Relaxed point defects in CuInSiS4 (I-4)

Each is one defect in a periodic cell, named by the atoms that it adds and removes. Nearby atoms may have rearranged, and its site needn't be the most stable one. Unless it was free, the lattice is the bulk crystal's, which may come from another functional.

Cu in place of one S atom (Cu9In8S31Si8, charge -1), relaxed in r2SCAN:
56
Lattice="-11.193 0 0 0 -11.193 0 -5.5965 -5.5965 9.7432" pbc="T T T"
In -2.757 -8.381 0.108
Cu -11.147 -5.723 0.087
Cu -5.63 -5.655 0.056
In -8.647 -9.005 0.176
S -6.902 -7.156 1.228
S -4.406 -9.778 1.34
S -9.972 -4.077 1.302
S -4.381 -4.122 1.301
S -6.772 -1.374 1.253
S -1.175 -1.311 1.254
S -1.071 -7.216 1.454
Cu -9.832 -10.438 1.999
Si -5.671 -8.385 2.374
Si -11.141 -2.664 2.365
Si -5.58 -2.736 2.39
Si -11.159 -8.725 2.638
S -9.801 -12.487 3.399
S -4.226 -12.716 3.511
S -7.008 -9.622 3.538
S -4.286 -7.211 3.519
S -6.973 -3.937 3.468
S -12.468 -3.841 3.53
S -9.855 -7.267 3.613
S -12.791 -9.638 3.74
Cu -2.799 -13.909 4.846
Cu -8.382 -13.837 4.76
In -11.137 -5.56 4.796
In -5.593 -5.548 4.794
In -5.595 -11.154 4.904
Cu -8.358 -8.377 4.927
In -11.281 -11.108 4.987
Cu -2.999 -8.396 4.979
S -12.764 -6.957 6.074
S -9.525 -4.159 6.12
S -3.973 -4.216 6.122
S -7.175 -12.549 6.226
S -7.12 -6.919 6.208
S -12.779 -12.594 6.279
S -9.565 -9.82 6.282
S -4.077 -9.862 6.37
Si -13.866 -5.552 7.193
Si -8.333 -5.521 7.262
Si -14.038 -11.288 7.419
Si -8.379 -11.213 7.375
S -12.495 -15.51 8.176
S -15.246 -6.782 8.295
S -9.715 -6.743 8.341
S -6.977 -15.504 8.394
S -12.606 -10.02 8.404
S -15.314 -12.519 8.527
S -9.739 -12.43 8.469
S -6.997 -10.05 8.517
Cu -5.536 -5.671 9.547
Cu -11.199 -16.716 9.622
In -13.933 -8.381 9.671
In -8.378 -8.353 9.691

Cu in place of one Si atom (Cu9In8S32Si7, charge -3), relaxed in r2SCAN:
56
Lattice="-11.193 0 0 0 -11.193 0 -5.5965 -5.5965 9.7432" pbc="T T T"
Cu -0.106 -5.592 0
In -2.775 -2.819 0.001
In -8.49 -8.542 0.08
In -2.711 -8.245 0.084
S -4.396 -9.726 1.287
S -6.801 -7.062 1.282
S -10.01 -4.151 1.31
S -4.393 -4.172 1.344
S -6.808 -1.418 1.339
S -1.18 -1.445 1.298
S -9.878 -9.929 1.382
S -1.323 -6.858 1.386
Si -5.602 -8.396 2.417
Si -5.602 -2.794 2.437
Cu -11.184 -8.388 2.451
Si -11.197 -2.799 2.459
S -4.223 -12.787 3.539
S -12.73 -9.712 3.486
S -9.65 -7.068 3.499
S -6.983 -4.003 3.526
S -9.866 -12.788 3.595
S -6.964 -9.577 3.565
S -4.249 -7.22 3.582
S -12.535 -4.002 3.587
In -11.347 -11.1 4.794
In -11.053 -5.686 4.787
Cu -13.973 -13.974 4.901
In -5.578 -11.161 4.867
Cu -2.8 -8.506 4.869
Cu -8.389 -8.297 4.884
In -5.624 -5.619 4.869
Cu -8.41 -2.813 4.897
S -9.613 -9.822 6.127
S -12.774 -6.971 6.12
S -7.182 -12.541 6.193
S -4.011 -4.246 6.185
S -12.785 -12.583 6.292
S -4.042 -9.845 6.298
S -7.15 -6.941 6.304
S -9.61 -4.205 6.28
Si -13.945 -5.622 7.247
Si -8.445 -11.173 7.257
Si -14.023 -11.242 7.369
Si -8.374 -5.548 7.362
S -12.604 -15.584 8.333
S -9.795 -12.411 8.328
S -7.05 -9.952 8.326
S -15.345 -6.834 8.311
S -12.648 -9.983 8.434
S -9.75 -6.811 8.421
S -7.029 -15.57 8.499
S -15.375 -12.415 8.492
Cu -11.174 -11.213 9.715
In -14.027 -8.366 9.74
Cu -16.689 -5.597 9.737
Cu -11.205 -5.584 9.714

Cu in place of one Si atom (Cu9In8S32Si7, charge -2, atomic moments summing to 0.8 μB), relaxed in r2SCAN:
56
Lattice="-11.193 0 0 0 -11.193 0 -5.5965 -5.5965 9.7432" pbc="T T T"
Cu -11.087 -11.162 0.026
Cu -0.105 -5.616 0.016
In -8.419 -2.776 0.001
In -8.474 -8.511 0.093
In -2.732 -8.27 0.094
S -4.402 -9.732 1.3
S -6.797 -7.054 1.299
S -10.004 -4.153 1.312
S -4.392 -4.172 1.342
S -6.808 -1.42 1.342
S -1.187 -1.446 1.298
S -9.848 -9.934 1.438
S -1.345 -6.85 1.427
Cu -11.193 -8.395 2.435
Si -5.602 -8.396 2.431
Si -11.198 -2.8 2.449
Si -5.601 -2.796 2.436
S -12.736 -9.74 3.425
S -4.226 -12.787 3.541
S -9.657 -7.06 3.456
S -6.98 -4.006 3.527
S -9.859 -12.793 3.582
S -6.963 -9.584 3.567
S -4.244 -7.213 3.58
S -12.543 -3.997 3.576
In -11.32 -11.117 4.778
Cu -13.955 -8.509 4.839
In -11.081 -5.67 4.778
Cu -13.973 -13.973 4.901
In -5.583 -11.172 4.872
Cu -8.409 -8.295 4.862
In -5.618 -5.61 4.87
Cu -8.406 -2.813 4.892
S -9.619 -9.828 6.13
S -12.773 -6.969 6.131
S -7.184 -12.548 6.197
S -4.009 -4.242 6.192
S -12.769 -12.568 6.268
S -4.019 -9.841 6.265
S -7.171 -6.937 6.28
S -9.619 -4.215 6.254
Si -8.442 -11.184 7.264
Si -13.952 -5.611 7.262
Si -14.01 -11.233 7.356
Si -8.388 -5.55 7.356
S -7.05 -9.969 8.346
S -15.346 -6.813 8.347
S -12.619 -15.573 8.364
S -9.787 -12.42 8.351
S -12.644 -9.983 8.432
S -9.759 -6.809 8.415
S -7.034 -15.568 8.497
S -15.369 -12.414 8.482
Cu -11.177 -11.212 9.718
In -8.383 -8.41 9.739
Cu -11.205 -5.587 9.718

Cu in place of one In atom (Cu9In7S32Si8, charge -2), relaxed in r2SCAN:
56
Lattice="-11.193 0 0 0 -11.193 0 -5.5965 -5.5965 9.7432" pbc="T T T"
Cu -11.191 -11.193 0.009
In -2.787 -8.357 0.012
In -8.416 -2.82 0.016
S -9.96 -9.766 1.333
S -4.378 -9.765 1.339
S -6.796 -7.037 1.334
S -1.17 -7.05 1.348
S -4.393 -4.152 1.335
S -6.811 -1.424 1.336
S -1.23 -1.427 1.328
S -10.018 -4.142 1.351
Si -5.596 -8.407 2.445
Si -5.597 -2.785 2.444
Si -11.221 -8.47 2.505
Si -11.171 -2.728 2.504
S -9.815 -7.197 3.532
S -12.582 -3.998 3.523
S -6.977 -3.992 3.536
S -4.233 -12.787 3.565
S -9.935 -12.683 3.616
S -12.457 -9.71 3.615
S -6.965 -9.603 3.552
S -4.219 -7.209 3.552
Cu -8.457 -13.93 4.82
Cu -13.92 -8.463 4.828
In -11.197 -5.595 4.826
Cu -13.927 -13.926 4.92
Cu -11.191 -11.193 4.866
In -5.6 -11.191 4.913
Cu -8.446 -8.45 4.921
In -5.596 -5.595 4.859
S -12.681 -12.447 6.132
S -9.703 -9.928 6.116
S -7.194 -12.572 6.219
S -4.004 -9.81 6.219
S -12.781 -6.96 6.191
S -7.192 -6.963 6.203
S -9.601 -4.23 6.179
S -3.995 -4.223 6.193
Si -13.923 -11.216 7.241
Si -8.471 -11.164 7.234
Si -13.985 -5.598 7.295
Si -8.405 -5.591 7.295
S -12.626 -15.57 8.402
S -7.04 -15.581 8.412
S -15.344 -12.37 8.387
S -9.775 -12.421 8.403
S -12.624 -9.961 8.419
S -7.057 -10.019 8.398
S -15.357 -6.8 8.401
S -9.772 -6.811 8.39
In -14.022 -13.97 9.726
Cu -11.19 -11.194 9.725
Cu -5.594 -11.194 9.738
In -8.371 -8.403 9.721
Cu -11.191 -5.596 9.733

Cu in place of one In atom (Cu9In7S32Si8, charge -1, atomic moments summing to 0.8 μB), relaxed in r2SCAN:
56
Lattice="-11.193 0 0 0 -11.193 0 -5.5965 -5.5965 9.7432" pbc="T T T"
Cu -11.187 -11.194 0.026
In -8.416 -8.381 -0.001
Cu -11.194 -5.59 0.003
S -4.372 -9.763 1.339
S -1.173 -7.07 1.347
S -6.791 -7.03 1.329
S -4.399 -4.158 1.335
S -6.826 -1.421 1.332
S -1.227 -1.425 1.349
S -9.958 -9.772 1.356
S -10.009 -4.123 1.357
Si -5.588 -8.399 2.438
Si -5.611 -2.789 2.433
Si -11.194 -8.45 2.511
Si -11.205 -2.753 2.514
S -4.242 -12.792 3.546
S -6.964 -9.596 3.537
S -9.803 -7.176 3.534
S -4.217 -7.185 3.538
S -12.6 -4.025 3.527
S -6.984 -4.008 3.525
S -9.956 -12.732 3.697
S -12.448 -9.676 3.666
Cu -8.429 -13.957 4.827
Cu -13.943 -8.433 4.825
In -11.193 -5.595 4.848
Cu -13.959 -13.953 4.912
Cu -11.187 -11.192 4.864
In -5.597 -11.187 4.885
Cu -8.424 -8.435 4.915
In -5.6 -5.594 4.864
S -12.725 -12.441 6.067
S -9.66 -9.95 6.059
S -7.166 -12.582 6.216
S -4.022 -9.794 6.21
S -7.18 -6.972 6.215
S -12.792 -6.948 6.199
S -9.595 -4.237 6.197
S -4.015 -4.215 6.208
Si -13.936 -11.181 7.229
Si -8.442 -11.192 7.234
Si -13.992 -5.584 7.306
Si -8.402 -5.607 7.307
S -12.623 -15.56 8.403
S -7.036 -15.595 8.419
S -15.315 -12.355 8.394
S -9.776 -12.418 8.385
S -12.609 -9.954 8.389
S -7.058 -10.01 8.391
S -15.368 -6.795 8.4
S -9.776 -6.826 8.394
In -8.39 -13.967 9.738
Cu -11.191 -11.19 9.713
In -14.005 -8.407 9.73
In -8.379 -8.402 9.738
Cu -11.192 -5.596 9.734

Si in place of one S atom (Cu8In8S31Si9, charge -2), loosely relaxed in r2SCAN:
56
Lattice="-11.193 0 0 0 -11.193 0 -5.5965 -5.5965 9.7432" pbc="T T T"
Cu -5.629 -11.188 0.034
Cu -11.174 -0.118 0.048
In -8.413 -8.468 0.217
S -6.708 -6.985 1.331
S -1.385 -6.846 1.313
S -10.056 -4.239 1.278
Si -10.121 -9.866 1.405
S -4.374 -9.737 1.351
S -4.4 -4.168 1.361
S -1.234 -1.531 1.357
S -6.855 -1.444 1.361
Si -11.38 -8.266 2.416
Si -5.55 -8.339 2.458
Si -11.256 -2.931 2.466
Si -5.616 -2.795 2.454
S -9.933 -7.052 3.542
S -12.688 -4.099 3.542
S -6.953 -4.077 3.525
S -4.243 -12.811 3.57
S -12.639 -9.488 3.64
S -6.919 -9.534 3.581
S -4.191 -7.166 3.612
S -9.923 -13.126 3.737
In -10.356 -10.69 3.822
Cu -8.466 -8.307 4.834
In -5.527 -11.143 4.892
In -5.563 -5.59 4.937
Cu -13.917 -13.943 4.968
Cu -14.055 -8.406 5.014
In -11.241 -5.542 4.953
Cu -8.275 -2.945 4.964
S -12.702 -12.371 6.031
S -9.642 -9.846 6.106
S -7.169 -12.543 6.161
S -7.214 -6.951 6.22
S -4.061 -9.811 6.347
S -12.786 -6.952 6.286
S -9.618 -4.215 6.312
S -3.989 -4.21 6.255
Si -8.434 -11.192 7.214
Si -13.932 -11.28 7.256
Si -13.974 -5.573 7.381
Si -8.418 -5.611 7.362
S -9.793 -12.413 8.32
S -7.058 -10.001 8.336
S -12.592 -15.539 8.414
S -15.282 -12.456 8.434
S -12.63 -9.986 8.415
S -15.376 -6.851 8.371
S -7.036 -15.648 8.484
S -9.781 -6.834 8.453
Cu -5.625 -11.264 9.634
In -8.398 -13.954 9.717
Cu -11.142 -11.171 9.686
In -8.399 -8.459 9.732
In -14.032 -8.448 9.741

Si in place of one S atom (Cu8In8S31Si9, charge -1, atomic moments summing to 0.4 μB), loosely relaxed in r2SCAN:
56
Lattice="-11.193 0 0 0 -11.193 0 -5.5965 -5.5965 9.7432" pbc="T T T"
In -2.742 -8.382 0.041
In -8.459 -8.466 0.128
S -4.384 -9.743 1.336
S -6.761 -6.988 1.294
S -9.987 -4.165 1.322
S -4.403 -4.16 1.349
S -1.26 -1.486 1.338
S -6.818 -1.402 1.309
Si -9.974 -10.02 1.377
S -1.199 -6.997 1.376
Si -5.595 -8.346 2.408
Si -11.215 -2.828 2.438
Si -5.615 -2.772 2.42
Si -11.153 -8.416 2.475
S -4.241 -12.768 3.528
S -6.964 -9.569 3.519
S -4.231 -7.159 3.55
S -6.984 -3.994 3.514
S -9.865 -12.812 3.568
S -12.632 -9.528 3.607
S -9.827 -7.125 3.595
S -12.571 -4.032 3.553
In -11.238 -11.146 4.827
Cu -2.8 -13.983 4.861
In -5.59 -11.152 4.86
Cu -8.394 -8.378 4.872
Cu -2.849 -8.353 4.922
In -11.178 -5.571 4.93
In -5.601 -5.57 4.866
Cu -8.391 -2.803 4.876
S -7.161 -12.554 6.192
S -12.78 -12.54 6.192
S -9.596 -9.839 6.193
S -4.03 -9.803 6.236
S -12.775 -6.951 6.219
S -7.174 -6.949 6.218
S -4.014 -4.211 6.204
S -9.58 -4.196 6.26
Si -14.001 -11.194 7.309
Si -8.388 -11.206 7.293
Si -13.967 -5.567 7.307
Si -8.375 -5.586 7.334
S -12.592 -15.522 8.326
S -15.362 -6.863 8.295
S -15.334 -12.409 8.395
S -9.739 -12.421 8.401
S -12.62 -9.968 8.394
S -7.024 -9.996 8.401
S -9.762 -6.798 8.41
S -6.991 -15.615 8.464
Cu -11.216 -16.738 9.704
Cu -16.777 -11.233 9.727
Cu -11.159 -11.178 9.697
In -14.006 -8.379 9.718
In -8.417 -8.43 9.722
Cu -16.766 -5.755 9.725

Si in place of one Cu atom (Cu7In8S32Si9, charge +3), relaxed in r2SCAN:
56
Lattice="-11.193 0 0 0 -11.193 0 -5.5965 -5.5965 9.7432" pbc="T T T"
Cu -11.187 -5.596 0.022
In -2.91 -8.281 0.14
In -8.3 -2.893 0.137
S -10.048 -9.823 1.236
S -1.141 -1.376 1.242
S -4.412 -9.796 1.343
S -6.783 -1.392 1.342
S -6.83 -7.01 1.357
S -1.207 -7.008 1.371
S -9.976 -4.188 1.382
S -4.361 -4.18 1.359
Si -5.639 -8.425 2.441
Si -5.56 -2.77 2.439
Si -11.315 -8.421 2.505
Si -11.072 -2.776 2.507
S -9.76 -12.696 3.55
S -4.188 -12.738 3.512
S -12.634 -9.693 3.537
S -7.014 -9.65 3.506
S -9.853 -7.288 3.545
S -4.236 -7.211 3.496
S -6.964 -3.988 3.485
S -12.545 -3.916 3.527
In -5.598 -5.595 4.781
Cu -8.346 -13.969 4.853
Cu -2.808 -13.954 4.88
In -5.598 -11.191 4.866
Cu -8.37 -8.436 4.887
Cu -2.823 -8.41 4.863
In -11.194 -5.593 4.859
In -11.195 -11.19 4.957
S -7.139 -12.596 6.239
S -4.053 -9.779 6.226
S -7.1 -7.026 6.203
S -12.867 -6.93 6.207
S -9.51 -4.249 6.193
S -4.092 -4.158 6.195
S -12.802 -12.552 6.258
S -9.584 -9.828 6.254
Si -8.381 -5.715 7.233
Si -14.013 -5.472 7.233
Si -14.027 -11.151 7.3
Si -8.363 -11.226 7.306
S -12.605 -15.58 8.376
S -15.405 -12.377 8.394
S -9.784 -12.422 8.377
S -12.619 -9.952 8.388
S -6.991 -10.001 8.411
S -9.795 -6.807 8.361
S -6.981 -15.648 8.508
S -15.424 -6.748 8.488
In -13.886 -13.879 9.593
In -8.506 -8.49 9.602
Cu -11.192 -11.193 9.73
Cu -11.19 -5.601 9.719
Si -5.592 -5.599 9.737

Si in place of one Cu atom (Cu7In8S32Si9, charge +2, atomic moments summing to 0.6 μB), loosely relaxed in r2SCAN:
56
Lattice="-11.193 0 0 0 -11.193 0 -5.5965 -5.5965 9.7432" pbc="T T T"
In -2.85 -8.31 0.105
In -8.352 -2.853 0.079
Si -11.17 -11.262 0.158
S -4.394 -9.78 1.33
S -9.943 -9.659 1.271
S -9.996 -4.187 1.348
S -1.33 -1.53 1.294
S -6.797 -1.411 1.325
S -6.789 -6.98 1.367
S -1.204 -6.972 1.355
S -4.415 -4.221 1.378
Si -5.606 -8.405 2.436
Si -5.597 -2.79 2.439
Si -11.232 -8.342 2.478
Si -11.167 -2.833 2.482
S -4.211 -12.769 3.509
S -9.828 -12.748 3.512
S -12.572 -9.62 3.506
S -6.986 -9.627 3.501
S -4.216 -7.197 3.512
S -6.994 -3.997 3.505
S -9.82 -7.192 3.55
S -12.557 -4.009 3.562
In -5.598 -5.59 4.797
Cu -8.384 -13.973 4.85
Cu -2.803 -13.977 4.864
In -11.198 -11.183 4.905
In -5.59 -11.189 4.85
Cu -8.375 -8.416 4.859
Cu -2.793 -8.396 4.854
In -11.165 -5.591 4.944
S -7.153 -12.588 6.201
S -12.796 -12.546 6.214
S -9.589 -9.827 6.212
S -4.031 -9.782 6.196
S -7.112 -7.015 6.203
S -12.852 -6.938 6.235
S -4.079 -4.17 6.198
S -9.493 -4.228 6.262
Si -14.014 -11.157 7.279
Si -8.371 -11.219 7.277
Si -8.36 -5.702 7.284
Si -14.011 -5.492 7.256
S -12.62 -15.56 8.391
S -15.392 -12.375 8.363
S -9.763 -12.421 8.377
S -12.626 -9.965 8.396
S -7.016 -9.994 8.383
S -15.408 -6.753 8.444
S -9.792 -6.821 8.37
S -6.951 -15.693 8.557
In -13.89 -13.841 9.647
In -8.545 -8.54 9.642
Cu -11.192 -11.206 9.709
Cu -5.594 -11.188 9.721
Cu -11.191 -5.597 9.717

Si in place of one In atom (Cu8In7S32Si9, charge +1), relaxed in r2SCAN:
56
Lattice="-11.193 0 0 0 -11.193 0 -5.5965 -5.5965 9.7432" pbc="T T T"
In -2.805 -8.441 0.003
Cu -5.589 -5.598 0.03
In -8.397 -2.743 0.001
S -9.913 -9.821 1.317
S -1.277 -1.372 1.314
S -4.361 -9.802 1.375
S -1.164 -7.129 1.362
S -6.784 -7.036 1.372
S -4.402 -4.154 1.377
S -10.03 -4.057 1.368
S -6.827 -1.39 1.367
Si -11.081 -8.46 2.441
Si -11.306 -2.731 2.446
Si -5.572 -8.416 2.461
Si -5.627 -2.78 2.458
S -6.961 -9.626 3.547
S -9.78 -7.171 3.506
S -12.612 -4.021 3.504
S -7.01 -3.995 3.54
S -4.246 -12.761 3.554
S -4.194 -7.204 3.553
S -10.024 -12.636 3.719
S -12.357 -9.738 3.718
Cu -13.957 -13.964 4.841
In -11.189 -5.59 4.831
Cu -8.425 -13.944 4.874
Si -11.192 -11.189 4.867
In -5.601 -11.191 4.908
Cu -13.955 -8.437 4.887
Cu -8.442 -8.432 4.853
In -5.601 -5.596 4.868
S -12.641 -12.352 6.014
S -9.741 -10.033 6.023
S -7.174 -12.604 6.241
S -4.019 -9.78 6.234
S -7.204 -7.002 6.196
S -12.76 -6.946 6.19
S -9.617 -4.234 6.186
S -3.994 -4.189 6.192
Si -8.462 -11.303 7.306
Si -13.922 -11.081 7.298
Si -13.975 -5.569 7.282
Si -8.416 -5.622 7.282
S -12.59 -15.556 8.376
S -7.041 -15.601 8.379
S -9.831 -12.47 8.424
S -15.258 -12.358 8.368
S -7.129 -10.024 8.379
S -12.566 -9.919 8.435
S -15.358 -6.786 8.364
S -9.811 -6.829 8.363
In -13.943 -13.987 9.737
Cu -5.591 -11.192 9.735
In -8.45 -8.389 9.734
Cu -11.19 -5.596 9.738
Cu -5.593 -5.599 9.715

In in place of one S atom (Cu8In9S31Si8, charge +1), loosely relaxed in r2SCAN:
56
Lattice="-11.193 0 0 0 -11.193 0 -5.5965 -5.5965 9.7432" pbc="T T T"
Cu -5.569 -5.589 0.032
In -2.804 -8.416 0.078
Cu -11.174 -5.684 0.111
S -4.452 -9.788 1.335
S -6.829 -7.015 1.302
S -4.373 -4.123 1.344
S -6.799 -1.385 1.274
S -1.25 -1.363 1.339
S -1.114 -7.208 1.418
S -9.973 -4.114 1.353
In -9.476 -10.276 1.724
Si -5.652 -8.383 2.402
Si -11.174 -2.721 2.406
Si -5.586 -2.74 2.423
Si -11.267 -8.613 2.686
S -4.234 -12.708 3.522
S -9.81 -12.575 3.474
S -7.053 -9.606 3.532
S -4.276 -7.229 3.545
S -6.981 -3.956 3.481
S -12.508 -3.901 3.552
S -12.763 -9.72 3.714
S -9.886 -7.283 3.65
Cu -8.37 -13.884 4.801
Cu -2.833 -13.944 4.84
In -5.604 -5.558 4.812
In -5.621 -11.179 4.906
In -11.181 -5.565 4.865
Cu -8.376 -8.38 4.969
Cu -2.949 -8.428 4.952
In -11.265 -11.156 5.056
S -12.795 -6.995 6.122
S -9.528 -4.188 6.129
S -7.17 -12.57 6.244
S -7.111 -6.945 6.232
S -4.004 -4.214 6.163
S -12.827 -12.607 6.275
S -9.571 -9.831 6.299
S -4.1 -9.837 6.344
Si -13.9 -5.556 7.197
Si -8.353 -5.559 7.267
Si -14.043 -11.239 7.374
Si -8.373 -11.227 7.382
S -12.402 -15.547 8.092
S -9.734 -6.779 8.345
S -6.995 -15.524 8.385
S -12.599 -10.016 8.384
S -15.211 -6.731 8.437
S -15.341 -12.473 8.507
S -9.756 -12.436 8.455
S -6.995 -10.05 8.513
Cu -5.771 -5.897 9.467
In -13.803 -14.164 9.609
Cu -11.212 -5.573 9.633
In -13.925 -8.448 9.718
In -8.406 -8.388 9.692

In in place of one S atom (Cu8In9S31Si8, charge +3), relaxed in r2SCAN:
56
Lattice="-11.193 0 0 0 -11.193 0 -5.5965 -5.5965 9.7432" pbc="T T T"
In -2.882 -8.451 0.005
Cu -11.162 -5.549 0.038
Cu -5.608 -5.642 0.062
S -6.831 -1.448 1.2
S -1.295 -7.003 1.319
S -4.42 -4.138 1.348
S -1.228 -1.389 1.348
S -4.46 -9.814 1.352
S -6.874 -7.035 1.37
S -9.929 -4.148 1.375
In -8.764 -10.787 1.793
Si -5.635 -8.401 2.421
Si -11.165 -2.756 2.39
Si -5.612 -2.777 2.463
Si -11.838 -8.024 2.998
S -12.614 -9.906 3.387
S -9.777 -12.657 3.532
S -4.253 -12.715 3.503
S -7.012 -3.984 3.495
S -12.502 -3.92 3.549
S -7.016 -9.618 3.604
S -10 -7.276 3.626
S -4.265 -7.254 3.561
Cu -13.751 -8.427 4.721
In -5.616 -5.577 4.818
Cu -2.849 -2.769 4.817
Cu -8.319 -13.906 4.86
Cu -8.459 -8.395 4.934
In -5.561 -11.199 4.969
In -11.115 -5.417 4.963
In -11.199 -11.208 5.086
S -12.719 -6.945 6.133
S -4.027 -4.219 6.149
S -12.807 -12.651 6.241
S -3.911 -9.81 6.196
S -7.19 -6.935 6.18
S -7.154 -12.541 6.281
S -9.609 -9.801 6.31
S -9.519 -4.101 6.251
Si -13.973 -5.577 7.202
Si -13.989 -11.249 7.329
Si -8.344 -5.55 7.311
Si -8.378 -11.192 7.39
S -12.566 -15.552 8.242
S -6.964 -15.531 8.424
S -9.786 -12.412 8.428
S -12.56 -10.055 8.369
S -15.279 -6.808 8.37
S -9.747 -6.757 8.371
S -15.397 -12.428 8.451
S -7.007 -9.961 8.465
Cu -5.763 -5.924 9.48
In -13.98 -8.521 9.613
Cu -11.236 -5.55 9.649
In -13.96 -14.058 9.688
In -8.441 -8.376 9.73

In in place of one S atom (Cu8In9S31Si8, charge -1), loosely relaxed in r2SCAN:
56
Lattice="-11.193 0 0 0 -11.193 0 -5.5965 -5.5965 9.7432" pbc="T T T"
In -8.623 -8.491 0.025
Cu -0.006 -5.629 0.012
In -8.395 -2.806 0.009
In -2.803 -2.826 0.024
In -2.747 -8.348 0.083
S -6.823 -6.973 1.242
S -4.43 -9.73 1.311
S -6.777 -1.428 1.313
S -1.162 -7.022 1.4
S -9.995 -4.163 1.353
S -4.375 -4.184 1.358
S -1.236 -1.473 1.437
In -9.425 -10.61 1.721
Si -5.652 -8.308 2.341
Si -11.026 -8.481 2.434
Si -5.575 -2.793 2.441
Si -11.222 -2.882 2.527
S -4.23 -12.763 3.549
S -12.617 -9.541 3.545
S -7.016 -9.54 3.501
S -4.261 -7.165 3.5
S -6.965 -4.013 3.512
S -9.803 -7.098 3.609
S -12.613 -4.088 3.578
S -9.933 -12.962 3.798
In -5.6 -11.125 4.846
Cu -2.836 -8.358 4.825
Cu -13.987 -13.982 4.885
In -11.284 -11.113 4.869
Cu -8.39 -8.322 4.906
In -5.583 -5.591 4.861
In -11.147 -5.575 4.971
Cu -8.269 -2.86 4.958
S -12.819 -12.512 6.214
S -7.148 -12.514 6.212
S -9.597 -9.812 6.2
S -4.041 -9.739 6.179
S -12.776 -6.998 6.172
S -4.01 -4.231 6.208
S -7.121 -6.959 6.267
S -9.519 -4.214 6.316
Si -8.398 -11.177 7.31
Si -14.056 -11.146 7.287
Si -13.894 -5.564 7.262
Si -8.323 -5.596 7.381
S -12.506 -15.517 8.204
S -15.431 -12.335 8.309
S -15.286 -6.856 8.3
S -9.739 -12.413 8.402
S -12.642 -9.963 8.389
S -7.027 -9.972 8.422
S -9.721 -6.797 8.449
S -6.949 -15.597 8.516
Cu -5.715 -6.027 9.561
Cu -11.243 -16.737 9.669
Cu -11.164 -11.174 9.702

In in place of one S atom (Cu8In9S31Si8, charge +2, atomic moments summing to 0.6 μB), relaxed in r2SCAN:
56
Lattice="-11.193 0 0 0 -11.193 0 -5.5965 -5.5965 9.7432" pbc="T T T"
In -2.819 -8.428 0.042
Cu -5.58 -5.596 0.034
Cu -11.174 -5.635 0.091
S -6.829 -7.009 1.335
S -4.387 -4.132 1.344
S -6.807 -1.396 1.285
S -1.258 -1.359 1.346
S -4.425 -9.794 1.35
S -1.118 -7.176 1.36
S -9.966 -4.116 1.368
In -9.402 -10.413 1.743
Si -5.635 -8.4 2.409
Si -5.593 -2.756 2.438
Si -11.185 -2.726 2.4
Si -11.268 -8.509 2.648
S -4.228 -12.726 3.522
S -9.812 -12.586 3.492
S -7.039 -9.63 3.521
S -4.269 -7.217 3.533
S -6.99 -3.965 3.497
S -12.518 -3.915 3.538
S -9.844 -7.259 3.598
S -12.68 -9.689 3.688
Cu -2.829 -13.966 4.842
Cu -8.38 -13.909 4.827
In -11.177 -5.562 4.848
In -5.608 -5.559 4.827
In -5.624 -11.216 4.903
Cu -8.377 -8.402 4.931
Cu -2.919 -8.419 4.926
In -11.243 -11.167 5.096
S -12.784 -6.975 6.135
S -9.569 -4.188 6.148
S -7.136 -6.953 6.213
S -4.008 -4.213 6.182
S -12.824 -12.624 6.275
S -7.181 -12.574 6.253
S -9.568 -9.813 6.299
S -4.07 -9.845 6.286
Si -13.923 -5.557 7.224
Si -8.373 -5.571 7.261
Si -14.03 -11.234 7.353
Si -8.369 -11.212 7.382
S -12.461 -15.569 8.219
S -9.751 -6.787 8.345
S -7.005 -15.531 8.367
S -9.759 -12.426 8.447
S -12.599 -10.021 8.379
S -15.375 -12.444 8.478
S -6.992 -10.016 8.491
S -15.222 -6.737 8.467
Cu -5.787 -5.885 9.475
In -13.827 -14.041 9.606
In -13.924 -8.464 9.724
In -8.421 -8.387 9.697
Cu -11.183 -5.591 9.671

In in place of one Cu atom (Cu7In9S32Si8, charge +2), loosely relaxed in r2SCAN:
56
Lattice="-11.193 0 0 0 -11.193 0 -5.5965 -5.5965 9.7432" pbc="T T T"
Cu -5.592 -11.194 0.02
In -2.898 -8.285 0.099
In -8.306 -2.895 0.097
S -1.176 -7.014 1.337
S -10.011 -4.181 1.344
S -4.385 -9.779 1.365
S -9.841 -9.7 1.409
S -6.794 -7.004 1.352
S -4.394 -4.183 1.357
S -1.344 -1.499 1.403
S -6.804 -1.41 1.358
Si -11.201 -8.361 2.487
Si -5.607 -8.403 2.453
Si -11.185 -2.836 2.488
Si -5.588 -2.788 2.453
S -9.834 -12.757 3.511
S -4.216 -12.781 3.549
S -12.56 -9.635 3.497
S -6.984 -9.603 3.542
S -4.217 -7.189 3.523
S -12.596 -4.018 3.54
S -6.981 -4.007 3.513
S -9.807 -7.178 3.557
Cu -2.787 -8.414 4.841
In -5.596 -5.593 4.823
Cu -8.394 -2.784 4.842
Cu -14.001 -13.995 4.897
In -11.197 -11.191 4.914
In -5.599 -11.19 4.868
Cu -8.371 -8.387 4.903
In -11.201 -5.592 4.866
S -12.781 -12.572 6.23
S -7.183 -12.571 6.2
S -9.604 -9.809 6.221
S -4.009 -9.809 6.193
S -12.768 -6.988 6.195
S -7.154 -6.951 6.244
S -9.62 -4.2 6.188
S -4.033 -4.234 6.235
Si -14.003 -11.182 7.288
Si -8.388 -11.2 7.287
Si -13.957 -5.591 7.253
Si -8.436 -5.6 7.251
S -7.1 -15.433 8.333
S -15.301 -6.943 8.335
S -12.614 -15.614 8.407
S -15.385 -12.402 8.375
S -9.79 -12.393 8.378
S -12.608 -9.987 8.388
S -7.011 -9.982 8.385
S -9.782 -6.772 8.397
In -13.892 -13.894 9.64
In -8.501 -8.483 9.639
In -5.6 -16.783 9.738
Cu -11.191 -11.191 9.736
Cu -5.594 -11.193 9.717
